Relaxed structures: amorphous SiO2/HfO2 with an oxide layer of 75% Ga and 25% Ce

Each slab has the added oxide between SiO2 below and HfO2 above. Learned potentials melted, quenched and relaxed it. DFT then relaxed only its middle, for up to 12 steps.

A slab (Ce2Ga6Hf24O109Si24), relaxed in r2SCAN:
165
Lattice="10.5 0 0 0 10.5 0 0 0 29" pbc="T T F"
O 3.506 0.895 5.254
O 6.03 0.002 5.382
O 0.724 1.404 5.405
O 8.492 1.073 5.482
O 3.828 8.836 5.694
Si 4.524 10.298 5.918
Si 2.151 1.126 6.137
Si 7.138 0.727 6.327
Si 9.848 1.529 6.262
O 7.426 4.479 6.311
O 1.508 7.546 6.255
O 4.62 3.964 6.367
O 1.972 4.996 6.464
O 9.909 5.659 6.545
O 9.697 3.078 6.668
Si 2.565 8.672 6.738
O 6.497 2.115 6.898
Si 0.924 6.165 6.929
O 1.912 10.171 6.859
O 2.488 2.455 7.033
Si 6.124 3.7 6.97
Si 3.104 3.962 7.034
Si 8.919 4.444 7.017
O 7.571 10.186 7.511
O 4.598 0.019 7.556
O 9.974 0.565 7.575
O 3.237 8.404 8.212
Si 8.942 10.105 8.393
O 6.092 4.233 8.513
O 3.309 4.565 8.499
O 0.801 6.593 8.498
O 8.658 4.427 8.635
O 9.435 8.549 8.628
Si 4.135 9.627 8.841
Si 4.792 4.875 9.239
O 4.97 6.458 9.329
O 8.626 0.44 9.741
O 5.309 8.919 9.699
O 3.296 0.015 9.879
Si 8.709 4.329 10.277
Ce 1.429 5.566 10.334
Si 9.813 8.332 10.26
Si 5.036 7.559 10.526
O 10.284 4.331 10.618
O 4.596 4.374 10.729
O 8.307 8.235 10.848
O 7.91 3.034 10.93
O 0.182 7.154 10.896
Si 9.614 0.561 11.01
O 0.19 1.749 10.966
O 10.437 9.671 10.957
O 8.06 5.611 11.06
O 4.485 1.858 11.325
O 2.301 3.168 11.329
Si 3.64 0.457 11.403
O 3.663 7.452 11.417
O 6.132 7.206 11.623
Si 3.893 3.319 11.726
Si 7.719 7.04 11.715
Si 1.332 2.059 12.07
O 2.24 0.709 12.169
O 4.609 9.909 12.166
O 8.685 0.902 12.303
O 2.444 5.458 12.276
Si 7.947 2.356 12.436
Si 3.401 6.603 12.806
O 6.564 1.851 13.24
O 4.248 3.826 13.191
O 8.085 7.354 13.277
O 8.587 3.496 13.362
Ga 5.536 0.254 13.474
O 0.786 2.493 13.498
O 4.698 6.573 13.834
O 2.369 7.383 13.865
O 4.133 1.314 14.112
Ga 5.247 2.853 14.332
O 10.378 6.922 14.423
Si 8.837 7.225 14.707
O 5.71 9.522 14.792
Si 1.358 6.556 14.918
Ga 8.182 4.08 15.003
O 6.322 4.232 14.978
Ga 0.762 3.305 15.099
O 1.468 4.989 15.075
Ga 6.004 6.016 15.055
O 8.002 5.941 15.324
Ce 3.941 8.573 15.287
Ga 3.448 1.283 15.834
O 2.75 10.075 15.807
O 8.774 8.304 15.894
O 9.484 3.274 16.016
O 5.146 2.262 16.141
O 2.038 2.471 16.154
O 1.887 7.305 16.286
O 5.449 7.082 16.443
O 3.649 1.22 17.838
O 7.439 1.604 17.897
O 7.174 4.071 17.87
Hf 9.006 8.355 17.874
O 0.287 9.438 17.894
O 7.215 9.425 17.939
O 0.219 1.593 17.986
Hf 5.583 2.599 18.024
O 3.807 3.855 18.023
O 0.471 4.081 17.999
O 3.829 8.805 17.997
Hf 9.099 2.819 18.103
Hf 1.784 8.072 18.144
Hf 2.028 2.615 18.212
Hf 5.786 7.997 18.25
O 7.662 6.94 18.54
O 10.426 6.975 18.492
O 2.293 6.402 19.189
Hf 7.149 5.235 19.446
O 5.343 6.393 19.369
Hf 3.772 10.46 19.434
Hf 0.238 0.228 19.506
Hf 7.336 0.258 19.485
Hf 3.806 5.107 19.526
Hf 0.469 5.317 19.463
O 5.491 1.2 19.551
O 2.06 1.214 19.742
O 9.039 1.433 19.801
O 9.048 4.298 19.788
O 2.009 9.19 19.919
O 9.027 9.319 19.868
O 5.569 3.917 19.962
O 2.055 3.954 19.994
O 5.545 9.201 19.963
O 0.296 5.146 21.602
O 3.781 5.147 21.602
O 7.286 5.146 21.598
O 0.295 10.397 21.605
O 3.79 10.395 21.61
O 7.294 10.396 21.611
O 0.296 2.619 21.804
O 3.793 2.619 21.802
O 7.297 2.62 21.799
O 0.289 7.871 21.797
O 3.789 7.87 21.803
O 7.29 7.87 21.794
Hf 2.044 3.737 22.09
Hf 5.543 3.736 22.084
Hf 9.047 3.734 22.086
Hf 2.039 8.988 22.09
Hf 5.541 8.987 22.093
Hf 9.041 8.988 22.09
Hf 0.295 1.148 23.194
Hf 3.795 1.15 23.193
Hf 7.296 1.153 23.193
Hf 0.289 6.401 23.187
Hf 3.787 6.398 23.187
Hf 7.288 6.4 23.182
O 2.046 2.299 23.62
O 5.547 2.3 23.613
O 9.045 2.3 23.62
O 2.04 5.107 23.564
O 5.536 5.107 23.552
O 9.04 5.109 23.553
O 2.036 7.55 23.617
O 5.541 7.547 23.615
O 9.037 7.549 23.614
O 2.042 10.356 23.565
O 5.544 10.357 23.566
O 9.048 10.357 23.563

A slab (Ce2Ga6Hf24O109Si24), relaxed in r2SCAN:
165
Lattice="10.5 0 0 0 10.5 0 0 0 29" pbc="T T F"
O 4.682 3.587 5.347
O 3.889 1.062 5.432
O 5.248 6.187 5.425
O 7.399 4.626 5.459
O 4.439 8.883 5.522
O 2.062 2.992 5.784
Si 5.783 4.693 5.843
O 0.279 1.008 5.864
O 9.86 3.636 6.036
Si 3.622 2.554 6.071
O 8.658 9.953 6.12
O 9.553 6.292 6.194
Si 5.192 7.603 6.22
Si 4.602 10.347 6.229
O 6.201 0.14 6.396
Si 0.587 2.57 6.356
Si 8.778 4.847 6.36
O 6.732 8.081 6.497
O 0.325 8.695 6.631
Si 10.162 10.208 6.661
Si 7.301 9.563 6.899
Si 10.303 7.266 7.285
O 5.727 4.439 7.435
O 4.367 7.405 7.59
O 3.867 2.398 7.69
O 4.069 10.345 7.774
O 8.222 4.952 7.906
O 1.017 6.368 7.901
O 0.714 2.523 7.972
O 10.142 0.188 8.216
O 9.318 7.638 8.529
O 7.586 9.566 8.502
Si 6.739 4.906 8.593
Si 4.22 1.172 8.716
Si 10.347 1.604 8.983
O 3.264 5.682 9.14
Si 4.479 6.776 9.063
O 6.005 6.229 9.187
Si 1.711 6.138 9.337
O 5.589 1.481 9.537
Si 8.389 8.561 9.55
O 2.982 1.393 9.689
O 9.164 2.375 9.691
O 6.687 3.908 9.848
O 1.704 7.62 10.018
O 0.674 0.795 10.337
O 0.961 5.05 10.283
O 4.239 7.709 10.396
O 9.037 9.788 10.447
Si 5.953 2.66 10.646
O 7.78 7.559 10.611
Si 2.295 0.789 10.973
Si 2.825 8.197 11.055
O 2.845 9.792 11.065
Si 8.824 2.607 11.292
Si 10.028 0.018 11.42
O 7.272 2.253 11.543
O 4.682 3.057 11.499
O 9.363 4.134 11.611
Si 0.293 5.037 11.777
O 9.57 1.408 12.091
O 10.434 6.624 12.078
O 2.264 1.617 12.287
Ce 7.419 5.967 12.255
O 0.323 9.431 12.256
O 2.258 7.736 12.525
Si 0.649 7.913 12.828
O 1.206 4.394 12.913
Hf 3.66 2.824 13.265
O 6.641 4.279 13.329
O 6.049 7.17 13.266
O 8.6 6.011 13.902
O 4.862 1.54 13.99
O 3.984 4.436 14.308
O 0.056 8.051 14.326
O 8.624 0.394 14.367
O 9.569 3.105 14.589
Ga 0.691 3.892 14.655
Ga 5.655 4.842 14.834
Si 6.141 7.828 14.761
O 5.007 8.951 14.849
Ce 7.726 2.362 14.898
O 1.943 2.485 14.854
O 7.638 8.364 15.086
Ga 4.941 0.193 15.237
Ga 9.644 6.544 15.227
Hf 9.237 9.467 15.427
O 0.427 5.346 15.735
O 5.912 6.506 15.755
O 0.428 0.32 15.873
Si 1.777 1.242 15.889
O 3.176 0.392 15.999
O 6.545 0.766 15.959
O 6.813 4.06 16.093
O 9.66 7.416 16.839
O 8.725 9.852 17.427
O 1.656 1.781 17.455
O 8.606 1.906 17.502
O 4.801 4.401 17.632
O 1.781 4.487 17.707
Hf 6.565 5.557 17.674
O 5.148 9.7 17.7
O 5.028 1.64 17.839
O 8.676 4.945 17.833
Hf 0.183 5.849 17.925
Hf 10.363 0.612 18.045
Hf 6.849 0.677 17.968
Hf 3.408 0.342 18.177
Ga 3.348 5.576 18.171
O 1.538 9.833 18.179
O 2.042 6.911 18.285
O 4.795 6.724 18.407
O 7.158 7.353 18.607
Hf 8.621 3.329 19.087
Hf 8.758 8.466 19.064
Hf 5.05 3.113 19.201
Hf 1.648 3.172 19.209
Hf 5.362 8.414 19.178
O 10.377 2.13 19.336
Ga 1.571 8.364 19.327
O 6.923 2.109 19.395
O 10.368 7.359 19.366
O 3.245 1.884 19.515
O 6.739 4.57 19.521
O 10.469 4.585 19.619
O 6.988 9.77 19.59
O 3.353 4.483 19.733
O 3.507 9.422 19.662
O 10.046 9.985 19.672
O 1.62 3.348 21.295
O 5.119 3.348 21.295
O 8.614 3.349 21.298
O 1.629 8.598 21.292
O 5.13 8.597 21.296
O 8.625 8.6 21.292
O 1.622 0.627 21.485
O 5.123 0.626 21.492
O 8.622 0.63 21.489
O 1.623 5.876 21.489
O 5.125 5.877 21.491
O 8.624 5.877 21.49
Hf 3.373 4.764 21.776
Hf 6.872 4.762 21.779
Hf 10.372 4.763 21.778
Hf 3.372 10.013 21.775
Hf 6.873 10.013 21.778
Hf 10.372 10.015 21.771
Hf 1.62 2.099 22.878
Hf 5.119 2.101 22.881
Hf 8.619 2.099 22.882
Hf 1.626 7.351 22.877
Hf 5.128 7.35 22.882
Hf 8.626 7.35 22.879
O 10.375 8.646 23.244
O 3.367 0.955 23.301
O 6.871 0.953 23.306
O 10.372 0.952 23.302
O 3.368 3.398 23.253
O 6.863 3.395 23.256
O 10.365 3.395 23.252
O 3.375 6.207 23.301
O 6.877 6.203 23.307
O 10.377 6.204 23.305
O 3.377 8.649 23.253
O 6.878 8.646 23.255

A slab (Ce2Ga6Hf24O109Si24), relaxed in r2SCAN:
165
Lattice="10.5 0 0 0 10.5 0 0 0 29" pbc="T T F"
O 6.951 3.549 5.281
O 6.337 0.711 5.35
O 8.089 6.135 5.606
O 4.456 2.57 5.651
O 9.718 8.455 5.663
Si 6.037 2.273 5.792
O 7.079 8.586 5.833
O 1.895 8.942 5.815
O 0.237 0.528 5.957
Si 8.378 7.651 6.198
O 2.039 2.406 6.288
Si 7.242 4.876 6.253
O 3.613 6.975 6.342
Si 0.393 9.435 6.256
O 4.548 9.423 6.322
Si 6.135 9.835 6.272
O 5.799 5.492 6.647
Si 3.227 8.515 6.67
O 9.952 2.892 6.779
Si 0.662 1.818 6.864
Si 3.451 2.865 6.907
O 3.433 4.455 7.189
Si 4.321 5.8 7.213
O 6.229 2.314 7.39
O 8.01 4.345 7.598
O 8.595 7.397 7.786
O 6.647 10.227 7.769
O 0.296 9.447 7.87
Si 8.977 3.139 8.061
O 2.76 8.645 8.244
O 3.767 2.085 8.324
Si 6.831 1.205 8.39
O 0.946 1.65 8.474
O 8.358 1.677 8.492
O 4.397 6.359 8.709
Si 1.286 8.733 8.931
O 0.512 7.299 9.108
Si 9.368 7.546 9.284
O 9.816 3.531 9.375
O 5.976 1.451 9.754
Si 4.338 1.595 9.76
Si 0.44 2.428 9.815
O 3.82 0.098 10.04
O 9.24 9.004 10.037
O 1.704 3.305 10.23
Si 4.235 6.47 10.299
O 8.911 6.418 10.352
O 1.53 9.444 10.374
O 3.689 7.947 10.704
O 3.259 5.295 10.822
O 10.41 1.371 10.891
O 5.691 6.234 10.929
Si 3.153 9.448 10.947
O 4.035 2.647 10.99
Ga 10.223 10.083 11.121
Si 2.836 3.795 11.24
Si 9.029 5.834 11.873
O 7.693 4.878 12.031
O 10.425 5.061 12.131
Si 6.209 5.547 12.298
O 3.082 9.875 12.447
O 2.194 3.772 12.715
O 5.276 4.323 12.758
O 5.761 0.356 12.89
O 0.039 10.011 12.902
O 8.141 1.892 13.041
Ce 6.159 2.392 13.022
O 8.876 6.967 13.035
Si 0.815 4.426 13.36
O 6.304 6.684 13.415
Ga 1.769 9.956 13.645
O 7.472 9.013 13.767
Si 7.633 7.411 14.02
O 10.438 3.279 14.081
Si 6.218 9.95 14.168
Ce 9.756 1.321 14.272
O 1.675 1.127 14.428
O 1.252 5.517 14.445
O 4.978 9.121 14.713
O 1.955 8.671 14.911
O 4.852 2.095 15.112
O 6.846 0.513 15.292
Ga 3.041 1.692 15.547
O 7.717 7.023 15.554
O 9.603 10.132 15.704
Ga 2.032 5.163 16.009
Si 6.146 1.787 16.128
O 7.216 2.991 16.081
Hf 3.785 8.55 16.167
O 2.541 3.34 16.28
Hf 0.514 8.736 16.345
O 3.172 6.543 16.446
O 3.157 0.136 16.575
O 10.116 7.163 16.693
Ga 8.681 10.326 17.416
O 9.292 4.877 17.547
Hf 8.243 6.677 17.462
O 5.145 8.335 17.531
O 5.789 1.369 17.614
O 2.22 8.542 17.731
Ga 8.024 3.518 17.772
O 1.33 5.133 17.845
O 8.731 1.595 17.86
O 6.834 5.129 18.006
O 0.013 9.727 18.009
O 1.057 1.672 18.12
O 8.025 8.751 18.102
Hf 2.308 3.304 18.379
Hf 2.381 0.057 18.562
Hf 2.69 6.646 18.578
O 3.749 4.737 18.715
O 3.46 1.867 19.032
Hf 10.281 5.127 19.416
O 9.229 6.841 19.373
Hf 5.565 8.593 19.476
O 4.066 10.038 19.48
Hf 5.334 1.388 19.575
Hf 10.066 1.664 19.578
O 9.045 3.43 19.573
Hf 5.526 5.214 19.552
O 4.194 7.004 19.726
Hf 9.876 8.818 19.737
O 9.038 0.011 20.045
O 6.136 3.277 19.972
O 1.129 3.475 20.012
O 1.252 6.752 19.968
O 6.63 6.904 20.05
O 1.155 10.258 20.113
O 6.492 10.332 20.068
O 0.023 1.605 21.689
O 5.272 1.605 21.695
O 0.023 5.106 21.69
O 5.273 5.104 21.696
O 0.024 8.604 21.691
O 5.274 8.604 21.695
O 2.551 1.6 21.891
O 7.799 1.6 21.891
O 2.551 5.1 21.889
O 7.8 5.101 21.89
O 2.552 8.6 21.887
O 7.801 8.599 21.891
Hf 1.438 3.35 22.174
Hf 6.687 3.35 22.179
Hf 1.438 6.85 22.173
Hf 6.687 6.85 22.179
Hf 1.439 10.35 22.174
Hf 6.688 10.349 22.18
Hf 4.024 1.598 23.28
Hf 9.276 1.599 23.275
Hf 4.023 5.099 23.279
Hf 9.275 5.1 23.276
Hf 4.023 8.598 23.278
Hf 9.276 8.598 23.277
O 0.07 3.351 23.646
O 0.071 6.852 23.648
O 0.07 10.354 23.647
O 2.878 3.351 23.701
O 5.319 3.352 23.653
O 8.13 3.35 23.701
O 2.878 6.849 23.701
O 8.13 6.849 23.704
O 5.319 6.853 23.653
O 2.879 10.349 23.702
O 8.131 10.349 23.703
O 5.319 10.352 23.652

A slab (Ce2Ga6Hf24O109Si24), relaxed in r2SCAN:
165
Lattice="10.5 0 0 0 10.5 0 0 0 29" pbc="T T F"
O 7.549 8.555 5.365
O 9.002 6.321 5.546
O 10.416 8.448 5.501
O 5.518 10.246 5.709
O 6.22 2.295 5.896
Si 8.935 7.883 5.906
O 3.552 1.296 6.006
O 8.865 1.651 6.089
O 2.268 9.375 6.118
O 0.997 1.225 6.234
O 2.024 6.709 6.158
O 0.493 4.634 6.304
Si 5.123 1.172 6.386
O 8.237 4.099 6.356
Si 1.264 8.144 6.405
Si 6.49 9.203 6.443
Si 2.34 0.419 6.64
Si 7.66 2.62 6.608
Si 9.44 5.14 6.574
Si 1.809 5.321 7.025
Si 10.136 1.412 7.059
O 3.163 4.462 7.327
O 5.609 8.139 7.299
O 8.773 8.165 7.514
O 7.305 10.165 7.492
O 9.89 0.076 7.938
O 5.156 1.197 8.024
O 0.75 8.021 7.954
O 10.246 2.674 8.088
O 9.471 5.821 8.052
O 2.434 0.303 8.25
O 7.465 2.416 8.212
Si 8.641 9.618 8.216
O 1.423 5.681 8.578
O 5.323 3.706 8.724
Si 4.047 4.688 8.719
O 4.529 6.225 8.73
Si 0.167 6.698 8.75
Si 5.025 7.752 8.775
Si 6.013 2.256 8.921
O 3.753 8.69 9.191
Si 2.741 9.92 9.584
Si 10.352 2.832 9.703
O 8.528 9.133 9.757
O 6.176 8.026 9.867
O 1.418 3 10.032
O 3.352 4.655 10.146
O 9.491 4.12 10.198
O 10.417 6.732 10.33
O 1.267 9.927 10.347
O 9.94 1.447 10.45
O 5.993 1.979 10.546
O 7.983 6.386 10.611
Si 7.636 8.006 10.554
O 3.649 10.445 10.801
Si 9.362 5.59 10.898
Si 2.528 3.615 11.018
Si 0.398 0.426 11.318
O 3.581 2.519 11.496
Si 5.072 2.055 11.956
O 7.727 8.513 12.076
O 1.834 4.539 12.163
O 1.276 1.406 12.303
Si 4.045 9.852 12.257
O 9.944 10.097 12.322
O 9.729 5.319 12.447
O 4.827 8.388 12.391
O 5.066 0.55 12.633
O 5.422 2.965 13.241
Si 0.587 4.794 13.173
O 2.79 9.409 13.191
Ga 6.436 8.105 13.254
Si 1.228 1.978 13.829
O 0.319 3.367 13.884
Ce 3.251 7.369 13.966
O 1.06 6.041 14.099
Ce 8.859 10.107 14.093
O 6.398 6.581 14.157
O 2.67 2.332 14.408
O 6.821 9.526 14.368
O 0.428 0.886 14.725
O 3.899 5.646 14.95
Hf 4.495 2.671 15.088
O 9.405 8.186 15.102
O 5.18 0.965 15.448
Ga 0.391 7.096 15.438
O 8.494 1.497 15.466
O 4.573 8.274 15.605
O 1.967 7.973 15.749
Hf 5.722 5.911 15.83
O 6.101 3.906 15.861
Ga 5.713 9.795 15.943
Ga 10.158 1.325 16.358
Ga 7.368 2.617 16.405
Ga 8.62 7.994 16.808
O 7.392 9.49 16.891
O 10.191 6.474 16.961
O 7.336 6.593 16.995
O 10.155 10.137 17.106
O 3.804 2.922 17.223
Hf 3.232 8.156 17.328
O 0.469 2.593 17.418
O 8.47 3.406 17.582
O 4.764 6.549 17.622
O 6.439 1.697 17.694
O 4.912 9.723 17.755
O 2.21 6.492 18.218
O 2.242 9.821 18.193
Hf 2.186 2.866 18.571
O 9.008 7.957 18.661
Hf 7.214 10.342 18.703
Hf 5.132 2.793 18.913
Hf 0.2 6.416 18.881
Hf 9.622 3.075 19.048
Hf 7.413 6.452 19.01
Hf 0.254 10.009 18.959
O 8.849 0.894 19.111
O 8.966 5.217 19.297
O 3.504 1.593 19.38
O 3.49 4.197 19.385
O 0.848 4.353 19.428
Hf 3.951 6.122 19.359
Hf 3.951 10.114 19.414
O 6.078 4.827 19.506
O 3.665 8.131 19.512
O 0.926 1.356 19.612
O 6.598 8.261 19.645
O 0.816 8.188 19.699
O 5.883 0.956 19.77
O 4.904 2.928 21.268
O 10.156 2.931 21.258
O 4.905 6.425 21.267
O 10.156 6.424 21.258
O 4.909 9.925 21.266
O 10.159 9.923 21.258
O 2.184 2.919 21.46
O 7.431 2.924 21.463
O 2.184 6.419 21.462
O 7.433 6.422 21.463
O 2.186 9.92 21.457
O 7.434 9.922 21.459
Hf 1.074 1.169 21.742
Hf 1.07 4.67 21.745
Hf 1.073 8.169 21.742
Hf 6.321 1.172 21.752
Hf 6.319 4.673 21.753
Hf 6.322 8.173 21.751
Hf 8.909 2.923 22.845
Hf 8.91 6.421 22.846
Hf 3.656 9.919 22.849
Hf 8.91 9.921 22.843
Hf 3.654 2.918 22.852
Hf 3.656 6.419 22.852
O 4.952 1.172 23.223
O 10.204 1.175 23.212
O 4.949 4.673 23.226
O 10.202 4.675 23.219
O 4.951 8.171 23.223
O 10.204 8.171 23.214
O 2.509 1.167 23.273
O 7.764 1.172 23.273
O 2.508 4.667 23.275
O 7.762 4.672 23.276
O 2.509 8.171 23.273
O 7.763 8.174 23.274

A slab (Ce2Ga6Hf24O109Si24), relaxed in r2SCAN:
165
Lattice="10.5 0 0 0 10.5 0 0 0 29" pbc="T T F"
O 5.884 4.93 5.307
O 6.747 2.186 5.394
O 7.482 9.965 5.46
O 4.007 6.961 5.592
O 6.456 7.503 5.605
O 4.28 2.982 5.756
O 2.08 8.963 5.8
O 2.395 1.121 5.876
O 1.597 6.34 5.929
Si 5.82 3.424 5.963
O 1.711 3.65 5.96
Si 5.43 6.338 6.035
Si 7.099 0.85 6.26
Si 2.645 7.499 6.281
O 8.898 7.745 6.318
Si 7.484 8.54 6.271
Si 2.865 2.581 6.396
O 9.919 5.189 6.379
Si 1.023 4.974 6.571
Si 1.762 10.338 6.63
O 0.201 0.15 6.96
O 5.765 0.5 7.16
Si 9.241 6.435 7.208
O 8.332 1.097 7.28
O 6.34 3.605 7.504
O 5.428 6.012 7.65
O 7.07 8.876 7.82
O 7.943 5.783 7.9
O 2.886 7.628 7.886
O 3.097 2.569 7.996
Si 9.657 0.679 8.09
O 2.472 10.2 8.074
O 1.308 4.886 8.173
Si 6.574 5.019 8.287
O 10.321 6.966 8.33
Si 6.027 9.979 8.41
Si 3.154 8.936 8.808
O 10.076 2.051 8.885
O 4.735 9.194 8.938
O 9.458 9.997 9.163
Si 0.503 5.771 9.265
O 6.653 0.371 9.601
Si 3.118 2.597 9.595
O 10.053 4.557 9.94
O 6.363 5.036 9.878
O 4.21 3.705 10.033
O 3.6 1.148 10.164
Si 0.051 2.938 10.179
O 1.673 2.964 10.218
O 8.722 7.611 10.238
O 2.635 8.647 10.302
O 1.18 6.508 10.508
Si 9.245 9.1 10.5
Si 5.129 4.616 10.98
Si 6.897 0.356 11.203
Si 1.499 7.955 11.216
O 0.206 8.948 11.216
Ce 8.218 5.906 11.375
O 8.136 9.839 11.441
O 10.002 2.441 11.587
Si 3.951 0.82 11.716
O 4.325 5.735 11.805
O 5.417 0.103 11.867
O 7.346 1.739 11.904
O 6.189 4.136 12.135
O 6.809 6.949 12.249
O 4.027 2.304 12.428
O 2.831 10.454 12.471
O 1.818 7.645 12.785
Ga 8.944 1.895 12.943
O 9.054 5.464 13.224
Ga 5.613 5.954 13.226
O 1.872 4.704 13.487
Ga 2.762 3.167 13.658
Ce 5.962 2.541 13.792
O 9.377 8.543 13.765
O 1.7 1.771 14.023
Si 2.525 0.376 14.054
O 8.551 0.554 14.092
O 8.247 3.195 14.11
Ga 0.621 8.429 14.12
Hf 2.671 6.22 14.313
O 4.602 7.064 14.333
O 4.31 4.063 14.368
Si 8.296 4.802 14.497
O 6.702 5.21 14.606
O 4.027 0.66 14.666
O 6.859 9.087 14.74
Si 8.46 9.544 14.671
O 1.692 9.714 14.759
O 1.001 6.95 15.207
O 5.789 2.357 15.834
O 9.039 5.232 15.849
Hf 5.644 8.051 15.82
O 3.35 5.763 16.244
O 8.981 9.343 16.19
O 3.278 2.58 16.512
Hf 4.614 4.078 16.504
Hf 4.553 0.818 16.64
O 4.311 9.218 16.556
Hf 10.371 6.262 16.843
O 6.26 4.531 17.516
O 6.552 0.244 17.605
O 0.989 4.825 17.556
O 6.704 7.951 17.561
O 2.678 0.464 17.656
Ga 7.968 9.482 17.717
O 1.389 7.659 17.833
Hf 2.721 5.892 18.257
Ga 2.807 2.353 18.355
O 3.683 4.228 18.416
Hf 2.896 9.167 18.387
O 4.597 1.774 18.556
O 4.072 7.281 18.632
O 9.687 6.397 18.7
O 9.337 9.232 18.881
O 8.965 3.84 18.958
Hf 7.091 4.261 19.223
Hf 5.917 0.699 19.532
Hf 0.246 4.319 19.487
Hf 5.817 7.856 19.493
Hf 0.111 8.001 19.541
O 4.52 9.609 19.458
O 1.53 2.779 19.604
O 1.678 9.288 19.933
O 6.859 2.435 19.999
O 1.544 5.95 19.965
O 6.819 6.119 19.97
O 6.972 9.447 19.987
O 0.371 0.769 21.623
O 5.622 0.767 21.625
O 0.367 4.257 21.633
O 5.618 4.256 21.627
O 0.369 7.755 21.623
O 5.62 7.757 21.621
O 2.895 0.76 21.814
O 8.146 0.763 21.821
O 2.892 4.256 21.827
O 8.143 4.26 21.83
O 2.891 7.753 21.811
O 8.143 7.761 21.818
Hf 1.776 2.507 22.113
Hf 7.027 2.511 22.115
Hf 1.775 6.004 22.112
Hf 7.027 6.009 22.11
Hf 1.78 9.507 22.1
Hf 7.03 9.511 22.108
Hf 4.361 0.756 23.204
Hf 9.615 0.761 23.208
Hf 4.363 4.254 23.21
Hf 9.611 4.259 23.216
Hf 4.36 7.754 23.2
Hf 9.611 7.76 23.205
O 0.403 2.506 23.587
O 3.212 2.502 23.639
O 5.651 2.508 23.584
O 8.464 2.509 23.644
O 0.402 6.011 23.584
O 3.213 6.01 23.636
O 5.651 6.008 23.576
O 8.462 6.015 23.638
O 0.403 9.511 23.567
O 3.213 9.504 23.625
O 5.651 9.508 23.572
O 8.464 9.51 23.636
